Relaxed structures from a DFT study of Sn on Ge's site at the 30° Shockley partial in Ge (Fd-3m)

They can include metastable forms and reference structures, such as a clean host or a free molecule. Learned potentials proposed many of the starting structures, and made any amorphous part.

The defect in the dipole's cell (Ge575Sn, charge +2), relaxed in r2SCAN:
576
Lattice="21.4749 -19.7064 0.976 20.3655 19.7064 -0.8394 0 0 16.0607" pbc="T T T"
Ge 12.517 9.408 -0.331
Ge 28.77 10.254 -0.283
Ge 17.22 6.144 -0.165
Ge 26.491 6.965 -0.192
Ge 19.522 9.417 -0.153
Ge 26.469 9.416 -0.203
Ge 14.853 10.23 -0.215
Ge 21.841 10.233 -0.152
Ge 14.881 12.701 -0.188
Ge 24.165 13.515 -0.15
Ge 21.939 2.862 -0.056
Ge 17.275 3.684 -0.096
Ge 24.242 3.687 -0.083
Ge 24.185 6.143 -0.141
Ge 19.542 6.957 -0.139
Ge 21.851 12.694 -0.119
Ge 17.22 13.512 -0.126
Ge 24.206 15.973 -0.078
Ge 17.299 15.975 -0.033
Ge 19.631 16.808 -0.02
Ge 19.743 -0.415 0.086
Ge 15.196 0.403 0.072
Ge 22.042 0.405 0.062
Ge 12.93 -0.429 0.152
Ge 12.967 -2.9 0.286
Ge 26.868 -2.862 0.279
Ge 29.329 -6.949 0.428
Ge 10.746 -6.301 0.459
Ge 31.663 -6.093 0.527
Ge 10.738 -3.894 0.456
Ge 31.666 -3.593 0.49
Ge 8.408 -7.02 0.58
Ge 6.141 -2.892 0.696
Ge 34.043 -2.831 0.884
Ge 6.205 -0.407 0.872
Ge 3.948 0.432 0.976
Ge 41.299 -0.425 1.115
Ge 39.015 0.418 1.182
Ge 4.235 2.889 1.207
Ge 6.602 3.691 1.28
Ge 34.266 -0.384 1.354
Ge 6.649 6.158 1.371
Ge 34.564 3.772 1.505
Ge 34.586 6.21 1.548
Ge 8.998 6.941 1.581
Ge 11.348 10.266 1.64
Ge 32.259 3 1.721
Ge 13.711 6.131 1.748
Ge 29.957 7.013 1.673
Ge 29.942 9.452 1.694
Ge 9.598 -0.652 1.789
Ge 11.432 2.81 1.752
Ge 13.753 3.667 1.832
Ge 27.662 6.164 1.806
Ge 16.038 6.955 1.827
Ge 16.028 9.421 1.806
Ge 25.31 10.229 1.813
Ge 25.311 12.681 1.839
Ge 18.454 2.863 1.936
Ge 25.414 2.871 1.925
Ge 20.767 3.68 1.94
Ge 27.706 3.711 1.865
Ge 20.708 6.138 1.879
Ge 23.022 6.955 1.867
Ge 22.999 9.412 1.853
Ge 18.356 10.234 1.851
Ge 18.374 12.697 1.886
Ge 20.699 13.516 1.897
Ge 30.092 -0.39 2.018
Ge 25.549 0.413 2.018
Ge 20.761 15.977 1.981
Ge 23.079 16.808 1.953
Ge 16.282 -0.421 2.132
Ge 23.248 -0.414 2.06
Ge 11.746 0.384 2.133
Ge 18.582 0.407 2.09
Ge 18.769 -16.815 2.204
Ge 21.089 -15.985 2.177
Ge 21.061 -3.688 2.213
Ge 16.418 -2.878 2.226
Ge 23.371 -2.871 2.219
Ge 21.143 -13.524 2.257
Ge 16.528 -12.687 2.314
Ge 23.468 -12.707 2.27
Ge 16.527 -10.235 2.339
Ge 23.485 -10.243 2.303
Ge 18.839 -9.42 2.3
Ge 25.813 -9.431 2.348
Ge 18.814 -6.963 2.284
Ge 25.8 -6.965 2.326
Ge 14.172 -6.165 2.349
Ge 21.127 -6.147 2.273
Ge 14.124 -3.71 2.291
Ge 28.082 -3.679 2.32
Ge 28.129 -6.145 2.407
Ge 9.581 -3.007 2.43
Ge 30.404 -2.818 2.412
Ge 32.243 0.644 2.361
Ge 30.494 -10.279 2.512
Ge 11.896 -9.46 2.459
Ge 11.88 -7.021 2.479
Ge 32.843 -6.952 2.571
Ge 7.253 -6.216 2.606
Ge 7.277 -3.777 2.65
Ge 35.191 -6.167 2.782
Ge 7.579 0.38 2.798
Ge 35.24 -3.699 2.875
Ge 37.61 -2.897 2.947
Ge 2.834 -0.424 2.976
Ge 0.549 0.418 3.043
Ge 37.895 -0.439 3.179
Ge 35.636 0.399 3.283
Ge 7.801 2.826 3.271
Ge 35.7 2.885 3.458
Ge 10.175 6.081 3.624
Ge 33.43 7.013 3.574
Ge 10.172 3.585 3.685
Ge 31.1 3.886 3.696
Ge 31.092 6.293 3.694
Ge 12.51 6.937 3.725
Ge 12.514 9.422 3.678
Ge 28.787 10.238 3.732
Ge 26.5 6.975 3.82
Ge 26.474 9.426 3.811
Ge 14.85 10.238 3.801
Ge 14.872 12.712 3.831
Ge 14.947 2.85 3.882
Ge 28.868 2.895 3.865
Ge 17.268 3.676 3.922
Ge 24.249 3.685 3.93
Ge 17.214 6.138 3.851
Ge 24.195 6.143 3.873
Ge 19.537 6.953 3.878
Ge 19.523 9.415 3.861
Ge 21.842 10.233 3.863
Ge 21.859 12.695 3.893
Ge 17.211 13.517 3.895
Ge 24.177 13.515 3.863
Ge 24.232 15.976 3.931
Ge 28.905 0.423 3.996
Ge 21.945 2.865 3.957
Ge 17.269 15.98 3.984
Ge 19.606 16.808 3.997
Ge 19.789 -0.412 4.087
Ge 26.639 -0.412 4.077
Ge 15.072 0.398 4.121
Ge 22.088 0.408 4.064
Ge 22.224 -16.815 4.18
Ge 17.636 -15.98 4.232
Ge 24.561 -15.985 4.197
Ge 17.588 -3.695 4.234
Ge 24.556 -3.693 4.246
Ge 19.889 -2.87 4.207
Ge 12.763 -0.455 4.23
Ge 17.674 -13.522 4.304
Ge 24.623 -13.523 4.282
Ge 19.989 -12.702 4.273
Ge 26.962 -12.712 4.344
Ge 19.997 -10.241 4.304
Ge 22.316 -9.426 4.306
Ge 15.344 -6.971 4.345
Ge 22.294 -6.965 4.29
Ge 17.651 -6.151 4.292
Ge 24.616 -6.153 4.317
Ge 12.969 -2.903 4.308
Ge 26.872 -2.862 4.285
Ge 13.067 -10.262 4.436
Ge 26.988 -10.242 4.369
Ge 15.368 -9.423 4.356
Ge 29.336 -6.947 4.44
Ge 29.327 -9.431 4.49
Ge 10.699 -6.172 4.483
Ge 31.674 -6.096 4.538
Ge 10.68 -3.709 4.488
Ge 31.687 -3.602 4.469
Ge 8.405 -7.02 4.597
Ge 6.189 -2.923 4.701
Ge 6.403 -0.456 4.818
Ge 34.076 -2.858 4.882
Ge 4.101 0.411 4.939
Ge 32.311 0.638 4.929
Ge 41.229 -0.426 5.173
Ge 4.258 2.88 5.21
Ge 34.447 -0.426 5.263
Ge 38.94 0.415 5.252
Ge 6.617 3.682 5.276
Ge 6.659 6.152 5.375
Ge 34.587 3.776 5.483
Ge 32.291 2.989 5.604
Ge 34.593 6.213 5.556
Ge 9.003 6.939 5.59
Ge 29.953 7.017 5.741
Ge 29.942 9.455 5.737
Ge 11.346 10.269 5.657
Ge 11.401 2.793 5.781
Ge 13.736 3.647 5.849
Ge 13.7 6.117 5.761
Ge 27.657 6.167 5.823
Ge 16.03 6.947 5.841
Ge 16.025 9.415 5.817
Ge 25.309 10.226 5.83
Ge 30.262 -0.365 5.922
Ge 18.459 2.864 5.948
Ge 25.409 2.872 5.947
Ge 27.7 3.714 5.864
Ge 20.711 6.139 5.891
Ge 23.024 6.955 5.879
Ge 22.998 9.411 5.867
Ge 18.355 10.228 5.864
Ge 18.379 12.692 5.895
Ge 25.306 12.677 5.861
Ge 20.704 13.514 5.907
Ge 20.77 3.681 5.953
Ge 20.77 15.975 5.981
Ge 23.091 16.809 5.954
Ge 16.321 -0.421 6.099
Ge 23.219 -0.415 6.106
Ge 18.611 0.408 6.073
Ge 25.51 0.414 6.079
Ge 18.756 -16.817 6.227
Ge 21.079 -15.984 6.199
Ge 21.057 -3.69 6.226
Ge 16.423 -2.878 6.234
Ge 23.366 -2.872 6.228
Ge 21.137 -13.523 6.276
Ge 16.533 -12.684 6.323
Ge 23.463 -12.702 6.288
Ge 23.485 -10.238 6.318
Ge 18.84 -9.419 6.316
Ge 18.812 -6.963 6.304
Ge 25.807 -6.957 6.34
Ge 21.124 -6.148 6.291
Ge 14.131 -3.713 6.313
Ge 28.099 -3.661 6.326
Ge 11.573 0.358 6.254
Ge 16.528 -10.233 6.354
Ge 11.896 -9.462 6.447
Ge 25.815 -9.425 6.365
Ge 11.884 -7.025 6.443
Ge 14.178 -6.168 6.357
Ge 28.139 -6.133 6.415
Ge 30.436 -2.803 6.382
Ge 30.495 -10.281 6.525
Ge 32.837 -6.95 6.593
Ge 7.246 -6.221 6.628
Ge 9.549 -2.997 6.579
Ge 7.254 -3.784 6.701
Ge 35.181 -6.161 6.81
Ge 35.224 -3.691 6.913
Ge 2.904 -0.423 6.931
Ge 7.392 0.417 6.921
Ge 37.586 -2.887 6.975
Ge 0.616 0.419 7.01
Ge 37.742 -0.418 7.245
Ge 9.528 -0.645 7.253
Ge 7.765 2.848 7.304
Ge 35.438 0.447 7.365
Ge 35.656 2.915 7.482
Ge 10.165 6.083 7.642
Ge 33.433 7.013 7.585
Ge 10.153 3.591 7.707
Ge 31.158 3.7 7.695
Ge 31.14 6.163 7.701
Ge 12.507 6.927 7.737
Ge 12.518 9.405 7.683
Ge 28.77 10.254 7.748
Ge 26.492 6.964 7.838
Ge 26.469 9.415 7.828
Ge 14.852 10.231 7.813
Ge 14.88 12.703 7.84
Ge 29.059 0.467 7.932
Ge 14.96 2.852 7.894
Ge 28.862 2.909 7.866
Ge 17.275 3.684 7.935
Ge 24.243 3.687 7.947
Ge 17.22 6.144 7.865
Ge 24.185 6.143 7.89
Ge 19.542 6.957 7.892
Ge 19.522 9.418 7.877
Ge 21.841 10.233 7.879
Ge 21.851 12.694 7.911
Ge 17.22 13.514 7.901
Ge 24.165 13.515 7.88
Ge 21.939 2.863 7.975
Ge 17.3 15.976 7.978
Ge 24.207 15.973 7.952
Ge 19.632 16.808 7.999
Ge 19.743 -0.415 8.116
Ge 26.757 -0.407 8.055
Ge 15.196 0.403 8.103
Ge 22.042 0.405 8.093
Ge 22.239 -16.815 8.186
Ge 24.574 -15.988 8.2
Ge 19.887 -2.872 8.224
Ge 12.931 -0.429 8.183
Ge 17.614 -15.984 8.252
Ge 17.664 -13.523 8.321
Ge 24.63 -13.525 8.289
Ge 19.982 -12.705 8.29
Ge 19.997 -10.243 8.32
Ge 22.316 -9.426 8.322
Ge 22.3 -6.964 8.304
Ge 17.641 -6.15 8.31
Ge 24.622 -6.149 8.33
Ge 17.583 -3.692 8.252
Ge 24.551 -3.687 8.25
Ge 12.967 -2.9 8.317
Ge 26.867 -2.863 8.283
Ge 26.969 -12.721 8.353
Ge 26.989 -10.248 8.382
Ge 15.362 -9.429 8.372
Ge 15.333 -6.976 8.363
Ge 13.051 -10.245 8.451
Ge 29.326 -9.435 8.504
Ge 29.329 -6.95 8.454
Ge 10.746 -6.301 8.49
Ge 10.738 -3.894 8.487
Ge 31.662 -3.591 8.465
Ge 8.408 -7.02 8.611
Ge 31.662 -6.093 8.56
Ge 6.141 -2.892 8.726
Ge 34.039 -2.834 8.92
Ge 6.206 -0.407 8.902
Ge 3.948 0.431 9.005
Ge 41.298 -0.425 9.141
Ge 39.013 0.418 9.207
Ge 4.234 2.888 9.237
Ge 6.602 3.689 9.31
Ge 34.263 -0.387 9.388
Ge 6.648 6.155 9.401
Ge 34.563 3.773 9.53
Ge 34.585 6.211 9.576
Ge 8.997 6.938 9.61
Ge 29.958 7.011 9.705
Ge 29.942 9.451 9.725
Ge 11.355 10.244 9.659
Ge 9.598 -0.652 9.82
Ge 11.432 2.811 9.782
Ge 32.26 2.997 9.755
Ge 13.71 6.133 9.775
Ge 27.665 6.158 9.834
Ge 16.027 9.421 9.835
Ge 25.31 10.229 9.844
Ge 13.752 3.668 9.861
Ge 27.71 3.703 9.89
Ge 20.708 6.139 9.909
Ge 16.037 6.956 9.856
Ge 23.022 6.955 9.898
Ge 22.999 9.412 9.884
Ge 18.354 10.235 9.881
Ge 18.374 12.699 9.914
Ge 25.311 12.68 9.87
Ge 20.699 13.517 9.926
Ge 30.073 -0.353 10.023
Ge 25.551 0.412 10.047
Ge 18.454 2.863 9.966
Ge 25.416 2.87 9.955
Ge 20.767 3.68 9.971
Ge 20.757 15.978 10.007
Ge 23.077 16.808 9.981
Ge 23.251 -0.415 10.089
Ge 18.584 0.407 10.121
Ge 18.769 -16.814 10.231
Ge 21.089 -15.986 10.206
Ge 21.067 -3.688 10.241
Ge 23.38 -2.872 10.244
Ge 16.283 -0.42 10.164
Ge 11.746 0.385 10.163
Ge 21.142 -13.525 10.287
Ge 16.528 -12.687 10.344
Ge 23.467 -12.708 10.299
Ge 23.484 -10.244 10.332
Ge 18.839 -9.42 10.33
Ge 18.815 -6.963 10.315
Ge 21.129 -6.147 10.303
Ge 14.126 -3.71 10.323
Ge 28.051 -3.68 10.326
Ge 16.419 -2.877 10.257
Ge 30.333 -2.773 10.319
Ge 16.528 -10.235 10.369
Ge 25.812 -9.433 10.378
Ge 25.801 -6.966 10.356
Ge 14.172 -6.165 10.38
Ge 28.131 -6.149 10.435
Ge 32.241 0.638 10.395
Ge 30.493 -10.284 10.541
Ge 11.896 -9.46 10.489
Ge 11.88 -7.021 10.51
Ge 9.58 -3.007 10.461
Ge 32.854 -6.985 10.587
Ge 7.253 -6.216 10.637
Ge 7.276 -3.777 10.681
Ge 35.194 -6.168 10.815
Ge 7.578 0.379 10.829
Ge 35.275 -3.696 10.898
Ge 37.634 -2.897 10.964
Ge 2.833 -0.425 11.005
Ge 0.547 0.416 11.071
Ge 37.899 -0.437 11.206
Ge 35.645 0.416 11.304
Ge 7.8 2.826 11.301
Ge 35.705 2.897 11.483
Ge 33.431 7.011 11.604
Ge 10.171 3.585 11.715
Ge 31.102 3.883 11.728
Ge 10.175 6.08 11.654
Ge 31.093 6.291 11.725
Ge 12.515 9.417 11.709
Ge 12.51 6.933 11.755
Ge 26.503 6.97 11.85
Ge 26.475 9.422 11.841
Ge 14.85 10.235 11.831
Ge 28.787 10.238 11.762
Ge 14.946 2.853 11.913
Ge 28.869 2.895 11.898
Ge 17.213 6.139 11.881
Ge 24.196 6.142 11.903
Ge 19.536 6.954 11.908
Ge 19.521 9.416 11.891
Ge 21.841 10.234 11.893
Ge 14.875 12.708 11.862
Ge 21.858 12.696 11.923
Ge 17.213 13.517 11.925
Ge 24.175 13.515 11.893
Ge 28.905 0.424 12.031
Ge 21.947 2.864 11.988
Ge 17.268 3.677 11.952
Ge 24.251 3.684 11.96
Ge 17.274 15.98 12.015
Ge 24.228 15.976 11.961
Ge 19.609 16.807 12.028
Ge 19.791 -0.413 12.118
Ge 26.639 -0.41 12.108
Ge 22.091 0.407 12.095
Ge 22.221 -16.818 12.21
Ge 24.558 -15.99 12.227
Ge 19.895 -2.87 12.237
Ge 15.072 0.4 12.152
Ge 17.641 -15.976 12.261
Ge 17.677 -13.518 12.334
Ge 24.619 -13.529 12.312
Ge 19.991 -12.7 12.303
Ge 19.998 -10.24 12.335
Ge 22.317 -9.425 12.336
Ge 22.296 -6.964 12.321
Ge 17.652 -6.151 12.323
Ge 24.619 -6.153 12.348
Ge 17.592 -3.695 12.264
Ge 24.56 -3.692 12.277
Ge 12.969 -2.902 12.339
Ge 26.876 -2.859 12.315
Ge 12.763 -0.455 12.261
Ge 26.956 -12.723 12.374
Ge 26.978 -10.257 12.399
Ge 15.368 -9.423 12.386
Ge 15.345 -6.971 12.375
Ge 13.068 -10.263 12.466
Ge 29.313 -9.455 12.521
Ge 29.321 -6.98 12.472
Ge 10.699 -6.172 12.514
Ge 10.68 -3.709 12.519
Sn 31.698 -3.587 12.472
Ge 8.404 -7.02 12.628
Ge 31.676 -6.217 12.57
Ge 6.185 -2.923 12.732
Ge 6.402 -0.456 12.849
Ge 34.203 -2.816 12.93
Ge 4.099 0.41 12.97
Ge 32.315 0.622 12.967
Ge 41.23 -0.427 13.204
Ge 4.257 2.878 13.241
Ge 34.482 -0.39 13.298
Ge 38.942 0.415 13.282
Ge 6.616 3.68 13.307
Ge 6.657 6.149 13.406
Ge 34.588 3.774 13.514
Ge 32.292 2.981 13.635
Ge 34.593 6.211 13.587
Ge 9.002 6.935 13.622
Ge 11.351 10.249 13.698
Ge 11.4 2.793 13.812
Ge 13.698 6.121 13.796
Ge 29.953 7.017 13.771
Ge 16.024 9.414 13.849
Ge 29.942 9.455 13.767
Ge 13.735 3.65 13.881
Ge 27.703 3.709 13.901
Ge 20.711 6.139 13.921
Ge 27.658 6.163 13.856
Ge 16.03 6.947 13.873
Ge 23.024 6.954 13.908
Ge 22.998 9.411 13.897
Ge 18.354 10.229 13.895
Ge 25.309 10.225 13.859
Ge 18.379 12.693 13.927
Ge 25.305 12.676 13.891
Ge 20.704 13.515 13.939
Ge 30.253 -0.349 13.977
Ge 18.459 2.864 13.978
Ge 25.411 2.87 13.979
Ge 20.77 3.681 13.983
Ge 20.766 15.976 14.016
Ge 23.088 16.809 13.987
Ge 16.321 -0.421 14.129
Ge 23.222 -0.416 14.138
Ge 18.612 0.408 14.103
Ge 25.513 0.413 14.113
Ge 21.08 -15.984 14.23
Ge 18.756 -16.816 14.257
Ge 21.137 -13.523 14.307
Ge 23.463 -12.702 14.318
Ge 23.484 -10.238 14.349
Ge 18.84 -9.419 14.347
Ge 18.813 -6.963 14.335
Ge 21.126 -6.148 14.321
Ge 14.132 -3.713 14.343
Ge 21.063 -3.689 14.259
Ge 16.424 -2.878 14.263
Ge 23.374 -2.872 14.263
Ge 11.573 0.359 14.285
Ge 16.533 -12.684 14.354
Ge 16.529 -10.233 14.384
Ge 25.814 -9.426 14.395
Ge 25.809 -6.957 14.37
Ge 14.178 -6.168 14.387
Ge 28.143 -6.134 14.448
Ge 28.076 -3.659 14.377
Ge 11.897 -9.463 14.477
Ge 11.884 -7.026 14.473
Ge 30.378 -2.764 14.524
Ge 30.493 -10.286 14.558
Ge 32.844 -6.98 14.637
Ge 9.547 -2.997 14.609
Ge 7.245 -6.221 14.658
Ge 7.253 -3.784 14.731
Ge 35.185 -6.167 14.84
Ge 35.262 -3.695 14.962
Ge 37.61 -2.889 15.019
Ge 2.903 -0.423 14.963
Ge 0.615 0.419 15.042
Ge 7.391 0.417 14.952
Ge 9.528 -0.645 15.282
Ge 37.751 -0.417 15.28
Ge 7.764 2.848 15.336
Ge 35.455 0.463 15.405
Ge 35.662 2.926 15.517
Ge 33.434 7.012 15.617
Ge 10.153 3.59 15.738
Ge 31.157 3.701 15.724
Ge 10.165 6.083 15.675
Ge 31.14 6.164 15.73
Ge 12.506 6.928 15.776
Ge 14.96 2.852 15.924
Ge 28.862 2.91 15.911
Ge 29.064 0.467 15.992
Ge 26.761 -0.407 16.092
Ge 22.238 -16.815 16.217
Ge 24.574 -15.988 16.231
Ge 17.62 -15.979 16.284
Ge 24.63 -13.525 16.32
Ge 19.984 -12.702 16.321
Ge 22.301 -6.963 16.335
Ge 17.641 -6.15 16.34
Ge 17.583 -3.692 16.281
Ge 24.552 -3.686 16.296
Ge 19.887 -2.872 16.254
Ge 17.667 -13.52 16.352
Ge 26.968 -12.721 16.384
Ge 19.998 -10.241 16.351
Ge 26.989 -10.248 16.413
Ge 15.362 -9.429 16.402
Ge 22.317 -9.425 16.353
Ge 15.334 -6.976 16.393
Ge 24.623 -6.148 16.361
Ge 13.051 -10.246 16.482
Ge 29.326 -9.434 16.535
